Relaxed point defects in Ag2HgSnSeS3 (Cm)

Each is one defect in a periodic cell, named by the atoms that it adds and removes. Nearby atoms may have rearranged, and its site needn't be the most stable one. Unless it was free, the lattice is the bulk crystal's, which may come from another functional.

One interstitial H atom (Ag12HHg6S18Se6Sn6, charge +1), loosely relaxed in r2SCAN+rVV10:
49
Lattice="8.2062 -4.0473 -5.9861 -8.2904 4.0473 -5.9956 8.2483 8.0946 0.0047" pbc="T T T"
S 2.029 2.127 -10.628
S 6.094 6.169 -10.576
Hg 1.584 -0.007 -9.337
Sn 1.931 4.028 -9.106
Hg 6.103 4.07 -9.124
Sn 5.997 8.077 -9.081
S 4.061 -0.107 -7.869
S 8.254 4.037 -7.701
S -0.024 4.113 -7.705
S 4.059 8.006 -7.657
Se 3.963 3.826 -7.553
Se 8.011 0.016 -7.451
H 4.123 1.244 -7.547
Se -4.344 4.057 -7.484
Se 12.184 4.185 -7.468
Se 8.003 7.998 -7.499
Se -0.173 8.101 -7.449
Ag -0.065 2.179 -6.195
Ag 12.388 1.926 -6.097
Ag 4.199 6.04 -6.108
Ag 4.203 9.906 -6.071
Ag 8.267 -2.224 -6.043
Ag 8.371 2.226 -5.989
Ag 0.146 5.904 -5.962
Ag -4.052 6.252 -5.998
Ag 4.183 -1.719 -5.9
Ag 8.28 5.807 -5.947
Ag 0 10.285 -5.932
Ag 4.039 2.371 -5.327
S 10.378 1.923 -4.553
S -2.044 2.072 -4.612
S -2.004 5.977 -4.624
S 6.183 5.961 -4.567
S 2.169 6.15 -4.553
S 10.32 6.179 -4.56
S 2.114 9.994 -4.632
S 6.228 -2.123 -4.542
S 1.821 1.931 -4.522
S 6.293 2.139 -4.533
Sn -2.027 4.026 -3.215
Sn 1.942 -0.015 -3.062
Hg 6.031 -0.011 -3.08
Hg 10.167 4.054 -3.099
Sn 2.021 8.1 -3.11
Hg 6.057 8.059 -3.091
Hg 1.934 4.086 -3.032
Sn 6.146 4.071 -3.046
S 4.149 4.045 -1.68
S 8.227 8.038 -1.664

One interstitial H atom (Ag12HHg6S18Se6Sn6, charge -1), loosely relaxed in r2SCAN+rVV10:
49
Lattice="8.2062 -4.0473 -5.9861 -8.2904 4.0473 -5.9956 8.2483 8.0946 0.0047" pbc="T T T"
S 6.145 6.175 -10.538
S 1.99 2.058 -10.391
Hg 5.923 3.933 -9.219
Sn 6.053 8.09 -9.062
Sn 1.931 4.047 -9.009
Hg 1.924 -0.071 -8.886
Sn 6.312 0.018 -8.856
S 4.096 -0.053 -7.67
S 8.145 4.023 -7.734
S -0.064 4.069 -7.649
S 4.117 8.141 -7.632
Se 12.133 3.947 -7.497
Se -4.383 4.115 -7.516
Se 3.941 4.09 -7.442
Se -0.155 8.097 -7.44
Se 7.981 8.108 -7.423
Se 8.922 -0.015 -7.06
H 10.21 -0.055 -6.338
Ag 4.15 -1.919 -6.056
Ag 4.23 1.824 -6.077
Ag 12.398 1.739 -5.957
Ag 8.335 5.841 -6.037
Ag -4.266 6.338 -6.011
Ag 4.221 6.288 -5.961
Ag 4.036 10.042 -5.989
Ag -0.003 10.374 -6.032
Ag 8.226 -2.348 -5.914
Ag -0.078 2.248 -5.926
Ag 8.314 2.336 -5.918
Ag -0.13 5.87 -5.905
S 2.072 1.898 -4.685
S 2.036 6.215 -4.672
S 6.146 -2.121 -4.55
S 6.216 2.11 -4.577
S -2.183 2.2 -4.606
S -2.242 5.914 -4.621
S 6.264 5.988 -4.568
S 10.324 6.168 -4.561
S 1.981 10.028 -4.534
S 10.378 1.973 -4.435
Hg 2.074 4.051 -3.328
Hg 5.938 8.218 -3.24
Sn 1.933 0.029 -3.128
Hg 6.041 0.004 -3.077
Sn 6.226 4.057 -3.111
Sn 1.933 8.077 -3.097
Hg 10.227 4.115 -3.01
S -0.063 0.025 -1.774
S 4.253 4.064 -1.782

Au in place of one Hg atom (Ag12AuHg5S18Se6Sn6, charge +1), loosely relaxed in r2SCAN+rVV10:
48
Lattice="8.2062 -4.0473 -5.9861 -8.2904 4.0473 -5.9956 8.2483 8.0946 0.0047" pbc="T T T"
S 1.986 2.176 -10.624
S 6.151 6.17 -10.556
Sn 1.934 4.071 -9.07
Sn 6.17 8.099 -9.053
Au 2.039 0.488 -8.968
Hg 6.04 4.087 -9.022
S 4.008 -0.074 -7.654
S 8.244 4.032 -7.655
S 4.182 8.099 -7.65
S -0.017 4.04 -7.632
Se 7.995 -0.002 -7.479
Se -4.312 4.002 -7.494
Se 3.919 4.032 -7.465
Se 12.175 4.028 -7.476
Se 8.224 8.043 -7.527
Se -0.197 8.121 -7.468
Ag 8.252 -2.242 -6.025
Ag 4.133 1.777 -5.991
Ag -0.002 2.102 -5.991
Ag 8.291 2.185 -5.966
Ag -0.036 5.918 -5.952
Ag 8.26 5.896 -5.966
Ag -4.113 6.205 -6.022
Ag 4.117 6.259 -5.959
Ag 4.178 -1.878 -5.931
Ag 12.386 1.84 -5.948
Ag 4.025 9.892 -5.909
Ag 0.104 10.297 -5.879
S 2.053 1.963 -4.554
S -2.095 2.122 -4.602
S 6.171 2.128 -4.587
S 6.18 5.997 -4.579
S 10.317 6.148 -4.553
S 2.028 6.185 -4.567
S 6.223 -2.102 -4.549
S 10.307 1.971 -4.541
S -2.125 5.999 -4.548
S 2.076 10.178 -4.419
Sn 1.989 0.01 -3.103
Hg 6.099 0.036 -3.057
Sn -2.216 4.041 -3.092
Hg 1.922 4.096 -3.054
Sn 6.114 4.062 -3.095
Hg 6.064 8.125 -3.064
Sn 1.989 8.163 -3.116
Hg 10.234 4.063 -3.007
S 4.145 4.053 -1.675
S 8.276 8.032 -1.676

Au in place of one Hg atom (Ag12AuHg5S18Se6Sn6, charge +2, atomic moments summing to 0.8 μB), relaxed in r2SCAN+rVV10:
48
Lattice="8.2062 -4.0473 -5.9861 -8.2904 4.0473 -5.9956 8.2483 8.0946 0.0047" pbc="T T T"
S 1.992 2.135 -10.575
S 6.143 6.172 -10.556
Sn 1.939 4.072 -9.067
Sn 6.141 8.107 -9.068
Au 2.054 0.402 -8.957
Hg 6.033 4.084 -9.023
S 4.043 -0.071 -7.663
S -0.013 4.032 -7.627
S 8.235 4.042 -7.649
S 4.166 8.12 -7.638
Se 8.014 0.004 -7.474
Se -4.311 4.019 -7.474
Se 3.923 4.031 -7.452
Se 12.179 4.042 -7.467
Se 8.208 8.049 -7.547
Se -0.193 8.118 -7.459
Ag 8.264 -2.224 -6.01
Ag 4.13 1.775 -6.003
Ag 12.384 1.829 -5.963
Ag 0 2.101 -6.001
Ag 8.281 2.195 -5.974
Ag -0.036 5.909 -5.96
Ag 8.261 5.91 -5.982
Ag -4.123 6.232 -6.01
Ag 4.115 6.265 -5.975
Ag 4.166 -1.865 -5.938
Ag 4.02 9.902 -5.906
Ag 0.085 10.295 -5.894
S 2.056 1.961 -4.559
S -2.089 2.104 -4.603
S 6.168 2.123 -4.583
S 6.177 5.999 -4.582
S 2.03 6.185 -4.57
S 10.31 6.162 -4.55
S 6.222 -2.084 -4.549
S 10.304 1.964 -4.546
S -2.12 6 -4.549
S 2.058 10.162 -4.426
Sn 1.992 0.018 -3.092
Sn -2.177 4.032 -3.108
Hg 1.927 4.09 -3.067
Sn 6.12 4.063 -3.099
Sn 1.986 8.15 -3.111
Hg 6.075 8.113 -3.057
Hg 6.097 0.043 -3.043
Hg 10.222 4.06 -3.02
S 4.146 4.057 -1.683
S 8.28 8.052 -1.657

Au in place of one Hg atom (Ag24AuHg11S36Se12Sn12, charge -1), relaxed in r2SCAN+rVV10:
96
Lattice="12.4146 0 5.9979 -0.0842 -8.0946 -11.9817 -0.0842 8.0946 -11.9817" pbc="T T T"
Au 1.496 -0.038 -21.684
S 3.853 -0.009 -19.888
Se 7.971 0.007 -19.438
Ag 0.022 -2.077 -18.023
Ag 4.073 -1.579 -18.002
Ag 4.071 1.583 -18.02
Ag -0.005 2.117 -17.987
S 6.072 -2.113 -16.553
S 6.072 2.112 -16.559
S 2.014 -1.928 -16.504
S 2.016 1.917 -16.513
Hg 1.823 -4.058 -15.05
Hg 5.979 -0.001 -15.062
Hg 1.817 4.038 -15.06
Sn 1.902 -0.004 -15.032
Sn 10.155 -0.001 -15.003
S 4.059 -4.063 -13.667
S 4.059 4.051 -13.678
S -0.061 -0.001 -13.63
S 8.161 -0.006 -13.63
Se 12.256 0.027 -13.61
Se 8.009 -4.023 -13.467
Se 8.013 4.043 -13.475
Se 3.893 0.016 -13.435
Ag 4.124 -2.22 -11.981
Ag 0.068 -1.917 -12.017
Ag 0.069 1.935 -12.038
Ag 4.247 5.867 -11.969
Ag -0.014 -6.42 -11.869
Ag 4.219 -5.856 -11.931
Ag 8.286 -1.839 -11.92
Ag 8.289 1.85 -11.949
Ag 4.127 2.245 -11.947
Ag -0.027 6.446 -11.858
S 2.075 -5.939 -10.591
S 2.087 5.908 -10.63
S 6.247 -6.184 -10.535
S 2.058 -2.135 -10.508
S 10.349 -2.111 -10.537
S 6.162 -1.927 -10.532
S 6.175 1.923 -10.531
S 2.049 2.12 -10.505
S 10.329 2.112 -10.522
S 6.247 6.176 -10.53
Sn 1.936 -4.089 -9.05
Hg 5.928 -4.07 -9.1
Sn 10.203 -4.04 -9.063
Hg 1.878 -0.013 -9.093
Sn 6.07 -0.003 -9.054
Hg 10.132 -0.011 -9.057
Sn 10.199 4.043 -9.053
Sn 1.938 4.081 -9.058
Hg 5.93 4.055 -9.093
S -0.034 -4.065 -7.652
S 8.205 -4.015 -7.715
S 4.103 0.002 -7.665
S 8.203 4.016 -7.703
S -0.031 4.08 -7.656
Se 3.915 -4.119 -7.422
Se 12.167 -4.148 -7.432
Se 8.053 0.005 -7.444
Se 3.912 4.133 -7.423
Se 12.171 4.173 -7.431
Ag 8.241 -5.827 -6.008
Ag 0.099 -2.206 -5.985
Ag 8.335 -2.234 -5.97
Ag 4.202 -1.873 -6.021
Ag 4.209 1.887 -6.03
Ag 0.107 2.236 -5.977
Ag 8.334 2.235 -5.958
Ag 8.24 5.841 -6.011
S 6.225 -2.129 -4.556
S 2.126 -1.928 -4.551
S 10.376 -1.926 -4.561
S 2.131 1.924 -4.554
S 10.382 1.925 -4.563
S 6.224 2.124 -4.55
S 10.259 -6.187 -4.546
S 10.255 6.182 -4.537
Sn 6.107 -4.064 -3.092
Hg 10.202 -4.054 -3.104
Sn 1.994 -0.002 -3.079
Hg 5.999 -0.008 -3.103
Sn 10.256 -0.001 -3.088
Hg 10.196 4.038 -3.095
Sn 6.105 4.059 -3.087
S 8.263 -0.002 -1.729
Se 12.22 0.014 -1.458
Se 3.963 0.011 -1.447
Ag 8.395 -1.822 -0.029
Ag 8.392 1.831 -0.045
S 10.4 -2.139 1.429
S 10.398 2.144 1.419
Hg 10.162 0.006 2.852
Sn 6.115 -0.004 2.952
S 12.401 0.007 4.245

Au in place of one Hg atom (Ag24AuHg11S36Se12Sn12, atomic moments summing to 0.8 μB), relaxed in r2SCAN+rVV10:
96
Lattice="12.4146 0 5.9979 -0.0842 -8.0946 -11.9817 -0.0842 8.0946 -11.9817" pbc="T T T"
Au 1.868 0.009 -21.695
S 3.87 -0.01 -19.864
Se -0.08 0.005 -19.73
Se 7.922 0.02 -19.414
Ag -0.075 -2.015 -18.067
Ag -0.092 2.023 -18.06
Ag 4.048 -1.667 -18.025
Ag 4.04 1.667 -18.043
S 1.965 -1.902 -16.564
S 1.961 1.897 -16.57
S 6.05 -2.117 -16.548
S 6.035 2.112 -16.542
Hg 1.831 -4.021 -15.116
Sn 1.899 0 -15.056
Hg 1.827 3.998 -15.112
Hg 6.007 -0.01 -15.049
Sn 10.17 -0.001 -15.05
S 4.025 -4.054 -13.665
S -0.074 0.003 -13.664
S 4.024 4.061 -13.669
S 8.202 0.006 -13.643
Se 7.996 -4.003 -13.466
Se 3.885 0.02 -13.454
Se 8 4.029 -13.468
Ag 4.111 -2.208 -11.985
Ag 0.01 -1.822 -11.96
Ag -0.007 1.849 -11.984
Ag 4.09 2.241 -11.959
Ag -0.008 -6.231 -11.926
Ag 4.103 -5.853 -11.931
Ag 8.25 -1.823 -11.923
Ag 8.23 1.847 -11.933
Ag 4.105 5.833 -11.91
Ag -0.025 6.263 -11.911
S 6.173 -6.173 -10.557
S 6.179 6.172 -10.552
S 2.017 -5.88 -10.521
S 2.037 -2.128 -10.512
S 10.313 -2.116 -10.544
S 6.138 -1.919 -10.533
S 6.129 1.92 -10.532
S 2.013 2.143 -10.512
S 10.299 2.104 -10.545
S 2.01 5.896 -10.521
Hg 5.963 -4.067 -9.102
Sn 10.193 -4.044 -9.056
Hg 1.864 0.007 -9.103
Hg 10.107 -0.011 -9.068
Sn 10.195 4.031 -9.061
Hg 5.964 4.06 -9.098
Sn 1.931 -4.005 -8.97
Sn 6.051 -0.002 -9.047
Sn 1.923 4.021 -8.973
S 8.202 -4.024 -7.693
S 4.074 -0.005 -7.667
S 8.204 4.023 -7.696
S -0.054 -4.042 -7.603
Se 12.188 -4.039 -7.457
Se 12.183 4.072 -7.457
Se 3.941 -4.063 -7.402
Se 8.039 0.012 -7.444
Se 3.936 4.08 -7.406
Ag 8.211 -5.826 -5.963
Ag 8.287 -2.223 -5.968
Ag 4.166 -1.816 -5.952
Ag 4.168 1.83 -5.98
Ag 8.266 2.24 -5.951
Ag 8.222 5.853 -6
Ag 0.044 -2.17 -5.942
Ag 0.03 2.19 -5.915
S 10.272 -6.174 -4.569
S 10.262 6.168 -4.557
S 6.202 -2.115 -4.526
S 2.079 -1.916 -4.521
S 10.325 -1.922 -4.537
S 2.087 1.909 -4.528
S 10.32 1.925 -4.542
S 6.188 2.106 -4.519
Sn 6.085 -4.059 -3.073
Hg 10.198 -4.066 -3.091
Sn 10.224 0.002 -3.06
Sn 6.085 4.054 -3.075
Hg 10.196 4.051 -3.084
Sn 1.979 -0.004 -3.03
Hg 6.019 -0.013 -3.032
S 8.257 0.004 -1.663
S 0.006 0.007 -1.641
S 12.358 4.044 -1.6
Se 12.214 0.015 -1.46
Se 3.95 -0.008 -1.409
Ag 8.358 -1.861 -0.004
Ag 8.359 1.885 -0.017
S 10.359 -2.119 1.469
S 10.348 2.103 1.482
Sn 6.122 0.001 2.918
Hg 10.204 -0.024 2.977
